Relaxed structures: Pnma Sb2S3(100) on Pm-3m KMgH3(110)

1 cell of Sb2S3(100) on 2 of KMgH3(110), with [010] along [001]; the film is strained by +3.5% and +0.2% in the plane and −1.2% along its normal. The learned potential PET-MAD placed the film on the substrate, for up to three pairs of terminations. DFT then relaxed up to 6 Å on each side of the interface, with the rest of the substrate held and the rest of the film rigid, and the same atoms of each slab alone.

The interface (42 H, 14 K, 14 Mg, 24 S and 16 Sb atoms), relaxed in r2SCAN+rVV10:
110
Lattice="3.9735 0 0 0 11.2388 0 0 0 56" pbc="T T F"
H 1.985 4.112 7.021
H 1.985 9.732 7.021
K 3.972 5.52 8.044
K 3.972 11.139 8.044
H 3.97 2.632 8.369
Mg 1.986 2.913 8.383
H 3.97 8.252 8.369
Mg 1.986 8.532 8.383
H 1.984 1.316 9.56
H 1.984 6.936 9.56
H 1.984 4.159 9.797
H 1.984 9.778 9.797
H 3.972 0.005 11.074
K 3.972 2.779 11.095
Mg 1.986 5.608 11.056
H 3.972 5.625 11.074
K 3.972 8.399 11.095
Mg 1.986 11.227 11.056
H 1.987 1.405 12.476
H 1.987 4.215 12.476
H 1.987 7.024 12.476
H 1.987 9.834 12.476
K 0 0 13.881
H 0 2.81 13.881
Mg 1.987 2.81 13.881
K 0 5.619 13.881
H 0 8.429 13.881
Mg 1.987 8.429 13.881
H 1.987 1.405 15.286
H 1.987 4.215 15.286
H 1.987 7.024 15.286
H 1.987 9.834 15.286
H 0 0 16.69
Mg 1.987 0 16.69
K 0 2.81 16.69
H 0 5.619 16.69
Mg 1.987 5.619 16.69
K 0 8.429 16.69
H 1.987 1.405 18.095
H 1.987 4.215 18.095
H 1.987 7.024 18.095
H 1.987 9.834 18.095
K 0 0 19.5
H 0 2.81 19.5
Mg 1.987 2.81 19.5
K 0 5.619 19.5
H 0 8.429 19.5
Mg 1.987 8.429 19.5
H 1.99 1.416 20.934
H 1.992 4.21 20.896
H 1.993 7.016 20.924
H 1.989 9.838 20.875
K 0.006 8.409 22.246
K 0.008 2.764 22.315
H 0.012 5.591 22.32
Mg 1.999 5.582 22.314
H 0.006 11.237 22.303
Mg 1.992 11.225 22.335
H 1.995 9.759 23.559
H 1.998 4.16 23.679
H 1.999 1.32 23.828
H 2.005 6.885 23.806
H 0.01 8.22 24.928
Mg 1.997 8.484 24.929
H 0.02 2.767 25.095
Mg 1.994 2.801 25.082
K 0.059 5.564 25.17
K 3.963 11.083 25.468
H 2.174 4.228 26.415
H 1.986 9.54 26.364
S 1.921 1.556 27.482
Sb 3.527 3.395 28.038
S 0.008 9.976 28.399
S 1.968 5.081 29.251
Sb 2.012 11.079 29.523
Sb 3.873 7.298 30.155
S 3.9 2.393 30.367
S 1.932 8.633 31.147
Sb 2.221 3.986 31.488
S 3.956 5.833 32.141
S 1.838 0.223 33.162
Sb 3.828 9.756 33.794
S 3.829 2.985 34.091
S 1.84 7.999 34.881
Sb 1.841 1.761 35.16
Sb 3.824 5.708 35.776
S 3.827 10.725 36.052
S 1.838 4.509 36.857
Sb 1.843 8.956 37.149
S 3.827 7.254 37.776
S 1.837 1.645 38.826
Sb 3.817 3.349 39.454
S 3.822 10.112 39.748
S 1.834 5.109 40.536
Sb 1.836 0.095 40.814
Sb 3.824 7.393 41.435
S 3.822 2.373 41.711
S 1.837 8.601 42.504
Sb 1.833 4.142 42.793
S 3.822 5.846 43.428
S 1.834 0.298 44.44
Sb 3.816 9.795 45.085
S 3.821 3.042 45.46
S 1.84 8.076 46.123
Sb 1.835 1.739 46.478
Sb 3.822 5.541 47.12
S 3.822 10.804 47.318
S 1.836 4.476 48.286
Sb 1.837 8.917 48.401
S 3.823 7.296 49.043

The strained slab of Pnma Sb2S3(100) alone (24 S and 16 Sb atoms), relaxed in r2SCAN+rVV10:
40
Lattice="3.9735 0 0 0 11.2388 0 0 0 34.56" pbc="T T F"
S 1.98 1.558 6.522
Sb 3.966 3.195 7.179
S 3.965 9.981 7.317
S 1.978 5.05 8.257
Sb 1.977 11.093 8.456
Sb 3.966 7.28 9.099
S 3.964 2.338 9.453
S 1.98 8.561 10.125
Sb 1.965 4.067 10.502
S 3.963 5.819 11.13
S 1.978 0.134 12.146
Sb 3.968 9.668 12.777
S 3.969 2.896 13.075
S 1.98 7.911 13.865
Sb 1.982 1.673 14.143
Sb 3.965 5.62 14.76
S 3.967 10.637 15.036
S 1.978 4.42 15.841
Sb 1.983 8.867 16.133
S 3.967 7.166 16.759
S 1.977 1.556 17.81
Sb 3.957 3.26 18.437
S 3.962 10.024 18.732
S 1.975 5.021 19.519
Sb 1.976 0.006 19.798
Sb 3.964 7.304 20.419
S 3.962 2.285 20.695
S 1.977 8.512 21.488
Sb 1.973 4.053 21.777
S 3.963 5.757 22.412
S 1.975 0.209 23.424
Sb 3.956 9.706 24.069
S 3.961 2.954 24.444
S 1.98 7.988 25.106
Sb 1.975 1.65 25.462
Sb 3.963 5.453 26.104
S 3.962 10.715 26.302
S 1.976 4.388 27.27
Sb 1.977 8.828 27.385
S 3.964 7.207 28.027
